Relaxed structures from a DFT study of (2,4-dimethylpentadienyl)(ethylcyclopentadienyl)ruthenium adsorbed on 4H-SiC(0001), with one OH on each top Si atom

They can include metastable forms and reference structures, such as a clean host or a free molecule. Learned potentials proposed many of the starting structures, and made any amorphous part.

A slab (C62H44O12RuSi48), relaxed in r2SCAN+rVV10 with the first 36 atoms held:
167
Lattice="10.6518 0 0 -5.3259 9.2248 0 0 0 35" pbc="T T F"
H 0 0 5
H 5.326 0 5
H 2.663 1.538 5
H 7.989 1.538 5
H 0 3.075 5
H 5.326 3.075 5
H -2.663 4.613 5
H 2.663 4.613 5
H 0 6.15 5
H 5.326 6.15 5
H -2.663 7.688 5
H 2.663 7.688 5
C 0 0 6.098
C 5.326 0 6.098
C 2.663 1.537 6.098
C 7.989 1.537 6.098
C 0 3.075 6.098
C 5.326 3.075 6.098
C -2.663 4.612 6.098
C 2.663 4.612 6.098
C 0 6.15 6.098
C 5.326 6.15 6.098
C -2.663 7.687 6.098
C 2.663 7.687 6.098
Si 3.551 0 6.729
Si 8.877 0 6.729
Si 0.888 1.537 6.729
Si 6.213 1.537 6.729
Si -1.775 3.075 6.729
Si 3.551 3.075 6.729
Si 0.888 4.612 6.729
Si 6.213 4.612 6.729
Si -1.775 6.15 6.729
Si 3.551 6.15 6.729
Si -4.438 7.687 6.729
Si 0.888 7.687 6.729
C 3.551 0.001 8.617
C 8.877 0.001 8.617
C 0.888 1.536 8.617
C 6.214 1.536 8.617
C -1.775 3.076 8.617
C 3.551 3.076 8.617
C 0.887 4.611 8.617
C 6.214 4.611 8.617
C -1.775 6.151 8.617
C 3.551 6.151 8.617
C -4.438 7.686 8.617
C 0.888 7.686 8.617
Si 2.663 1.539 9.246
Si 7.989 1.539 9.246
Si 0 3.073 9.246
Si 5.327 3.073 9.245
Si -2.663 4.614 9.246
Si 2.663 4.614 9.245
Si 0 6.148 9.246
Si 5.326 6.148 9.246
Si -2.663 7.689 9.246
Si 2.663 7.689 9.246
Si -5.325 9.223 9.247
Si 0.001 9.223 9.246
C 2.664 1.542 11.129
C 7.99 1.542 11.13
C -0.001 3.07 11.13
C 5.327 3.07 11.128
C -2.663 4.617 11.129
C 2.663 4.617 11.127
C 0 6.145 11.129
C 5.326 6.145 11.13
C -2.663 7.692 11.13
C 2.663 7.692 11.13
C 0.001 9.22 11.129
C 5.327 9.22 11.13
Si 1.776 0.006 11.765
Si 7.102 0.007 11.764
Si 4.44 1.53 11.762
Si 9.765 1.53 11.766
Si 1.775 3.082 11.762
Si 7.103 3.082 11.764
Si -0.887 4.606 11.764
Si 4.438 4.604 11.76
Si -3.55 6.157 11.765
Si 1.775 6.156 11.763
Si -0.887 7.681 11.765
Si 4.439 7.682 11.765
C 4.442 4.592 13.649
C 1.782 0.018 13.656
C 7.107 0.018 13.656
C 4.446 1.52 13.653
C 9.77 1.519 13.66
C 1.779 3.093 13.653
C 7.109 3.092 13.655
C -0.883 4.596 13.656
C -3.546 6.168 13.659
C 1.781 6.166 13.654
C -0.883 7.67 13.657
C 4.444 7.67 13.656
Si 2.676 1.559 14.259
Si 8.002 1.557 14.267
Si 0.012 3.056 14.264
Si 5.34 3.055 14.26
Si -2.651 4.633 14.268
Si 2.675 4.631 14.261
Si 0.012 6.13 14.266
Si 5.335 6.127 14.257
Si -2.652 7.709 14.269
Si 2.674 7.707 14.265
Si -5.313 9.203 14.272
Si 0.013 9.205 14.265
O 8.099 1.638 15.917
O 2.781 1.659 15.906
O 0.115 2.985 15.914
O 5.454 2.982 15.908
O -2.533 4.701 15.916
O 2.783 4.702 15.912
O 5.413 6.029 15.904
O 0.115 6.058 15.915
O -2.537 7.781 15.917
O 2.768 7.774 15.911
O -5.178 9.13 15.914
O 0.11 9.126 15.916
H 7.303 2.024 16.316
H 2.006 2.085 16.303
H -0.694 2.641 16.325
H 4.663 2.613 16.333
H 2.002 5.1 16.329
H 4.618 5.619 16.285
H -0.68 5.68 16.324
H 1.97 8.142 16.322
H -0.673 8.713 16.314
H 7.327 5.052 16.352
H -3.334 8.113 16.363
H 4.716 8.758 16.389
H 3.361 0.257 17.939
H 0.846 1.363 17.968
H 6.35 6.428 18.062
H 4.591 6.916 18.075
H 5.295 1.745 18.421
H 3.792 2.684 18.437
H -2.643 6.929 18.587
H 3.468 8.231 18.602
C 4.346 1.889 18.943
C -3.689 6.812 18.864
C 4.295 7.578 18.875
C 3.536 0.592 18.963
C 0.993 1.174 19.02
H -1.218 9.031 19.469
C 2.218 0.77 19.644
H 9.619 1.583 19.9
Ru -4.668 8.444 19.907
C -0.004 1.289 20.048
H 4.563 2.237 19.955
C 6.74 6.446 20.226
C 4.295 7.15 20.238
C 5.443 6.534 20.818
H -1.854 6.631 20.798
H 2.648 8.395 20.816
C 1.972 0.649 21.043
H -2.53 5.027 21.051
C -2.751 6.098 21.118
H 2.386 6.676 21.09
C 3.134 7.474 21.139
C 0.606 0.965 21.295
H 2.703 0.348 21.78
H 5.391 6.334 21.886
H -2.947 6.341 22.164
H 3.442 7.589 22.18
H 0.12 0.96 22.259

A slab (C62H44O12RuSi48), relaxed in r2SCAN+rVV10 with the first 36 atoms held:
167
Lattice="10.6518 0 0 -5.3259 9.2248 0 0 0 35" pbc="T T F"
H 0 0 5
H 5.326 0 5
H 2.663 1.538 5
H 7.989 1.538 5
H 0 3.075 5
H 5.326 3.075 5
H -2.663 4.613 5
H 2.663 4.613 5
H 0 6.15 5
H 5.326 6.15 5
H -2.663 7.688 5
H 2.663 7.688 5
C 0 0 6.098
C 5.326 0 6.098
C 2.663 1.537 6.098
C 7.989 1.537 6.098
C 0 3.075 6.098
C 5.326 3.075 6.098
C -2.663 4.612 6.098
C 2.663 4.612 6.098
C 0 6.15 6.098
C 5.326 6.15 6.098
C -2.663 7.687 6.098
C 2.663 7.687 6.098
Si 3.551 0 6.729
Si 8.877 0 6.729
Si 0.888 1.537 6.729
Si 6.213 1.537 6.729
Si -1.775 3.075 6.729
Si 3.551 3.075 6.729
Si 0.888 4.612 6.729
Si 6.213 4.612 6.729
Si -1.775 6.15 6.729
Si 3.551 6.15 6.729
Si -4.438 7.687 6.729
Si 0.888 7.687 6.729
C 3.551 0.001 8.617
C 8.877 0.001 8.617
C 0.888 1.536 8.616
C 6.214 1.536 8.617
C -1.775 3.076 8.617
C 3.551 3.076 8.617
C 0.888 4.611 8.617
C 6.214 4.611 8.617
C -1.775 6.151 8.617
C 3.552 6.151 8.617
C -4.438 7.686 8.617
C 0.889 7.686 8.617
Si 2.664 1.539 9.244
Si 7.989 1.539 9.246
Si 0.001 3.073 9.245
Si 5.327 3.074 9.247
Si -2.663 4.614 9.246
Si 2.664 4.615 9.246
Si 0.001 6.148 9.246
Si 5.327 6.148 9.247
Si -2.662 7.688 9.247
Si 2.664 7.689 9.246
Si -5.326 9.223 9.246
Si 0.001 9.223 9.246
C 2.665 1.542 11.126
C 7.989 1.542 11.13
C 0.002 3.07 11.128
C 5.327 3.071 11.13
C -2.662 4.617 11.13
C 2.665 4.618 11.129
C 0.002 6.145 11.128
C 5.327 6.146 11.131
C -2.662 7.691 11.13
C 2.664 7.691 11.13
C 0.001 9.22 11.129
C 5.326 9.221 11.128
Si 1.775 0.008 11.76
Si 7.102 0.006 11.764
Si 4.44 1.531 11.762
Si 9.764 1.531 11.764
Si 1.778 3.082 11.761
Si 7.102 3.082 11.766
Si -0.886 4.606 11.762
Si 4.439 4.607 11.766
Si -3.55 6.155 11.767
Si 1.776 6.156 11.765
Si -0.886 7.68 11.764
Si 4.44 7.681 11.765
C 1.78 0.02 13.649
C 1.785 3.092 13.65
C 7.108 0.015 13.655
C 4.445 1.52 13.654
C 9.769 1.521 13.657
C 7.108 3.093 13.659
C -0.88 4.594 13.651
C 4.445 4.597 13.658
C -3.544 6.166 13.662
C 1.781 6.167 13.658
C -0.88 7.67 13.655
C 4.445 7.671 13.657
Si 2.677 1.558 14.26
Si 8.001 1.556 14.266
Si 0.017 3.055 14.258
Si 5.339 3.056 14.265
Si -2.647 4.632 14.27
Si 2.676 4.632 14.265
Si 0.011 6.127 14.268
Si 5.339 6.131 14.274
Si -2.651 7.711 14.255
Si 2.677 7.706 14.266
Si -5.312 9.206 14.263
Si 0.013 9.206 14.262
O 2.78 1.633 15.91
O 8.09 1.614 15.916
O 0.157 2.979 15.902
O 5.443 2.979 15.913
O -2.475 4.688 15.908
O 2.775 4.709 15.916
O 0.1 6.04 15.918
O 5.423 6.061 15.922
O -2.557 7.815 15.9
O 2.778 7.778 15.916
O -5.202 9.132 15.913
O 0.115 9.138 15.914
H 7.267 1.934 16.319
H 1.982 2.006 16.318
H 4.644 2.624 16.331
H 1.977 5.087 16.318
H -0.675 5.602 16.312
H 4.625 5.678 16.319
H -3.339 8.231 16.296
H 1.984 8.153 16.327
H -0.712 8.838 16.322
H 4.65 8.774 16.328
H -0.635 2.659 16.357
H 7.427 4.986 16.443
H -1.345 7.192 17.858
H -1.747 3.148 18.055
H 7.117 3.188 18.205
H -3.997 7.137 18.195
H -0.226 4.097 18.301
H 0.913 7.73 18.39
C -1.172 3.77 18.727
H 5.736 4.22 18.744
H 0.97 6.002 18.706
C -1.849 7.138 18.809
C 6.727 3.835 18.978
C -3.259 7.118 18.984
C 1.131 6.983 19.156
H 2.186 7.073 19.419
Ru -2.434 5.215 19.741
C -1.152 3.523 20.131
C -1.222 7.051 20.094
C 6.965 3.579 20.362
H 0.858 4.218 20.408
C -3.527 7.013 20.384
C 0.244 7.185 20.379
H 6.148 6.983 20.842
H 0.424 8.189 20.785
H 0.583 2.567 20.945
C 8.284 3.353 20.861
C 0.137 3.567 20.903
H 5.085 4.387 21.007
C -2.272 6.966 21.065
H 0.525 6.487 21.173
C 5.846 3.691 21.363
H 5.359 2.719 21.493
H 8.38 3.27 21.941
H -0.006 3.917 21.927
H -2.133 6.92 22.136
H 6.198 4.029 22.339

A slab (C62H44O12RuSi48), relaxed in r2SCAN+rVV10 with the first 36 atoms held:
167
Lattice="10.6518 0 0 -5.3259 9.2248 0 0 0 35" pbc="T T F"
H 0 0 5
H 5.326 0 5
H 2.663 1.538 5
H 7.989 1.538 5
H 0 3.075 5
H 5.326 3.075 5
H -2.663 4.613 5
H 2.663 4.613 5
H 0 6.15 5
H 5.326 6.15 5
H -2.663 7.688 5
H 2.663 7.688 5
C 0 0 6.098
C 5.326 0 6.098
C 2.663 1.537 6.098
C 7.989 1.537 6.098
C 0 3.075 6.098
C 5.326 3.075 6.098
C -2.663 4.612 6.098
C 2.663 4.612 6.098
C 0 6.15 6.098
C 5.326 6.15 6.098
C -2.663 7.687 6.098
C 2.663 7.687 6.098
Si 3.551 0 6.729
Si 8.877 0 6.729
Si 0.888 1.537 6.729
Si 6.213 1.537 6.729
Si -1.775 3.075 6.729
Si 3.551 3.075 6.729
Si 0.888 4.612 6.729
Si 6.213 4.612 6.729
Si -1.775 6.15 6.729
Si 3.551 6.15 6.729
Si -4.438 7.687 6.729
Si 0.888 7.687 6.729
C 3.551 0.001 8.617
C 8.877 0.002 8.617
C 0.889 1.536 8.617
C 6.214 1.536 8.617
C -1.775 3.076 8.617
C 3.552 3.076 8.617
C 0.888 4.612 8.617
C 6.214 4.611 8.617
C -1.775 6.151 8.617
C 3.552 6.151 8.617
C -4.438 7.686 8.617
C 0.888 7.686 8.616
Si 2.664 1.539 9.246
Si 7.989 1.54 9.246
Si 0.001 3.074 9.245
Si 5.327 3.073 9.247
Si -2.663 4.614 9.247
Si 2.664 4.614 9.246
Si 0.001 6.149 9.246
Si 5.327 6.148 9.247
Si -2.663 7.688 9.247
Si 2.664 7.689 9.245
Si -5.325 9.223 9.245
Si 0.001 9.223 9.246
C 2.664 1.542 11.13
C 7.99 1.543 11.13
C 0.002 3.071 11.128
C 5.327 3.071 11.131
C -2.662 4.617 11.131
C 2.664 4.617 11.128
C 0.001 6.146 11.129
C 5.328 6.145 11.131
C -2.663 7.691 11.131
C 2.664 7.692 11.127
C -5.324 9.221 11.128
C 0.001 9.22 11.129
Si 1.776 0.006 11.764
Si 7.102 0.006 11.763
Si 4.439 1.531 11.764
Si 9.766 1.531 11.762
Si 1.776 3.082 11.764
Si 7.103 3.082 11.768
Si -0.886 4.606 11.763
Si 4.439 4.606 11.765
Si -3.549 6.155 11.769
Si 1.778 6.157 11.761
Si -0.887 7.682 11.764
Si 4.439 7.682 11.763
C 1.782 0.016 13.657
C 7.108 0.016 13.654
C 4.444 1.52 13.656
C 9.772 1.521 13.652
C 1.782 3.092 13.657
C 7.108 3.092 13.663
C -0.88 4.596 13.652
C 4.444 4.596 13.655
C -3.543 6.164 13.664
C 1.784 6.167 13.651
C -0.881 7.672 13.657
C 4.445 7.672 13.652
Si 2.676 1.557 14.265
Si 8.004 1.554 14.261
Si 0.012 3.056 14.264
Si 5.337 3.057 14.265
Si -2.647 4.631 14.275
Si 2.675 4.633 14.266
Si 0.016 6.131 14.255
Si 5.337 6.131 14.267
Si -2.65 7.706 14.267
Si 2.677 7.706 14.263
Si -5.313 9.205 14.263
Si 0.014 9.206 14.264
O 2.779 1.636 15.915
O 8.133 1.607 15.907
O 0.105 2.969 15.916
O 5.425 2.981 15.914
O -2.467 4.681 15.914
O 2.769 4.709 15.915
O 0.121 6.054 15.903
O 5.425 6.07 15.91
O -2.554 7.791 15.918
O 2.777 7.776 15.912
O -5.212 9.125 15.914
O 0.126 9.135 15.914
H 1.981 2.007 16.323
H -0.705 2.596 16.304
H 4.621 2.611 16.314
H 1.981 5.109 16.318
H -0.676 5.663 16.298
H 4.63 5.703 16.328
H -3.367 8.143 16.315
H 1.979 8.141 16.325
H 4.641 8.749 16.316
H -0.673 8.785 16.336
H 7.342 1.933 16.361
H 7.42 4.902 16.466
H -0.389 4.369 18
H -1.799 6.673 17.96
H 6.586 2.713 18.147
H 5.648 4.276 18.134
H 5.791 6.035 18.533
H 8.193 1.971 18.552
C -1.496 6.123 18.84
C 7.386 2.629 18.871
C -0.757 4.91 18.861
C 5.966 5.013 18.86
Ru 7.899 4.545 19.742
H 2.124 4.109 19.868
H 0.166 2.526 19.96
C -0.589 4.493 20.221
C -1.798 6.474 20.194
C 7.115 2.604 20.272
C 5.823 4.798 20.263
H -2.339 7.353 20.512
H 8.753 1.305 20.748
C 0.254 3.347 20.678
H 5.486 6.867 20.717
C 1.726 3.747 20.819
C 6.301 3.605 20.884
C -1.238 5.471 21.043
H 2.337 2.901 21.14
H 7.178 0.696 21.239
C 7.79 1.601 21.165
H 4.199 5.79 21.246
C 5.286 5.887 21.152
H -0.121 2.972 21.634
H 1.838 4.547 21.552
H 6.235 3.57 21.969
H -1.266 5.464 22.123
H 7.95 1.987 22.173
H 5.719 5.853 22.153

A slab (C62H44O12RuSi48), relaxed in r2SCAN+rVV10 with the first 36 atoms held:
167
Lattice="10.6518 0 0 -5.3259 9.2248 0 0 0 35" pbc="T T F"
H 0 0 5
H 5.326 0 5
H 2.663 1.538 5
H 7.989 1.538 5
H 0 3.075 5
H 5.326 3.075 5
H -2.663 4.613 5
H 2.663 4.613 5
H 0 6.15 5
H 5.326 6.15 5
H -2.663 7.688 5
H 2.663 7.688 5
C 0 0 6.098
C 5.326 0 6.098
C 2.663 1.537 6.098
C 7.989 1.537 6.098
C 0 3.075 6.098
C 5.326 3.075 6.098
C -2.663 4.612 6.098
C 2.663 4.612 6.098
C 0 6.15 6.098
C 5.326 6.15 6.098
C -2.663 7.687 6.098
C 2.663 7.687 6.098
Si 3.551 0 6.729
Si 8.877 0 6.729
Si 0.888 1.537 6.729
Si 6.213 1.537 6.729
Si -1.775 3.075 6.729
Si 3.551 3.075 6.729
Si 0.888 4.612 6.729
Si 6.213 4.612 6.729
Si -1.775 6.15 6.729
Si 3.551 6.15 6.729
Si -4.438 7.687 6.729
Si 0.888 7.687 6.729
C 3.551 0.001 8.617
C 8.877 0.001 8.617
C 0.888 1.536 8.617
C 6.214 1.536 8.617
C -1.775 3.076 8.617
C 3.551 3.076 8.617
C 0.888 4.611 8.617
C 6.214 4.611 8.617
C -1.775 6.151 8.617
C 3.551 6.152 8.617
C -4.438 7.686 8.617
C 0.888 7.686 8.617
Si 2.663 1.539 9.245
Si 7.989 1.539 9.247
Si 0 3.073 9.246
Si 5.326 3.073 9.246
Si -2.663 4.614 9.246
Si 2.663 4.614 9.245
Si 0 6.148 9.246
Si 5.326 6.149 9.246
Si -2.663 7.689 9.246
Si 2.663 7.689 9.247
Si -5.326 9.223 9.246
Si 0.001 9.223 9.246
C 2.663 1.542 11.127
C 7.989 1.542 11.13
C 0 3.071 11.129
C 5.327 3.07 11.13
C -2.663 4.617 11.13
C 2.663 4.618 11.127
C 0 6.146 11.129
C 5.326 6.147 11.129
C -2.663 7.692 11.13
C 2.663 7.693 11.131
C 0.001 9.22 11.129
C 5.326 9.22 11.13
Si 1.775 0.007 11.764
Si 7.102 0.007 11.767
Si 4.438 1.53 11.761
Si 9.765 1.531 11.765
Si 1.776 3.082 11.762
Si 7.102 3.08 11.766
Si -0.887 4.606 11.764
Si 4.438 4.608 11.761
Si -3.551 6.157 11.765
Si 1.775 6.157 11.764
Si -0.888 7.681 11.764
Si 4.438 7.682 11.766
C 1.781 0.017 13.656
C 7.107 0.019 13.66
C 4.442 1.519 13.65
C 9.77 1.522 13.656
C 1.783 3.093 13.652
C 7.107 3.091 13.66
C -0.882 4.596 13.655
C 4.443 4.598 13.651
C -3.546 6.167 13.657
C 1.78 6.167 13.656
C -0.883 7.67 13.656
C 4.443 7.672 13.658
Si 2.676 1.558 14.263
Si 8.002 1.558 14.273
Si 0.015 3.056 14.261
Si 5.336 3.055 14.254
Si -2.651 4.632 14.265
Si 2.676 4.633 14.262
Si 0.012 6.13 14.266
Si 5.338 6.131 14.265
Si -2.651 7.707 14.266
Si 2.674 7.707 14.268
Si -5.314 9.207 14.268
Si 0.011 9.205 14.263
O 2.781 1.638 15.912
O 8.159 1.613 15.914
O 0.13 2.989 15.908
O 5.411 2.98 15.898
O -2.545 4.715 15.914
O 2.78 4.708 15.912
O 0.112 6.052 15.916
O 5.438 6.054 15.915
O -2.548 7.785 15.915
O 2.775 7.776 15.917
O -5.197 9.128 15.916
O 0.106 9.118 15.913
H 1.977 1.99 16.327
H -0.675 2.641 16.325
H 4.576 2.681 16.292
H 1.977 5.069 16.32
H 7.313 5.098 16.321
H -0.679 5.665 16.322
H 4.635 5.694 16.324
H -3.341 8.166 16.324
H 1.987 8.162 16.33
H -0.687 8.721 16.31
H 4.658 8.774 16.341
H 7.39 1.879 16.441
H 5.15 1.358 17.89
H 5.826 4.147 17.946
H 9.122 0.71 18.186
H -1.435 2.518 18.203
H 4.16 4.234 18.444
H 2.724 8.546 18.64
H -2.305 4.035 18.663
C 5.186 4.169 18.83
C 8.493 0.267 18.947
C 5.277 1.567 18.941
C 8.655 3.036 18.966
H 5.394 6.307 19.072
C 5.325 2.863 19.552
C 5.49 5.399 19.67
H 0.016 8.739 19.848
Ru 7.219 1.721 19.915
C 5.37 0.585 19.985
H 6.506 5.361 20.066
C 8.82 0.351 20.334
C -1.659 2.89 20.346
H 4.805 5.485 20.516
H 2.624 7.679 20.829
C 9.145 1.602 20.94
H -2.188 4.904 20.871
C 5.458 2.671 20.957
C 5.484 1.272 21.228
C 3.362 8.375 21.231
C -1.577 4.087 21.254
H -0.545 4.449 21.296
H 4.315 7.841 21.286
H 5.536 3.457 21.693
H 9.291 1.588 22.017
H 5.569 0.817 22.203
H 3.067 8.651 22.245
H -1.897 3.858 22.271
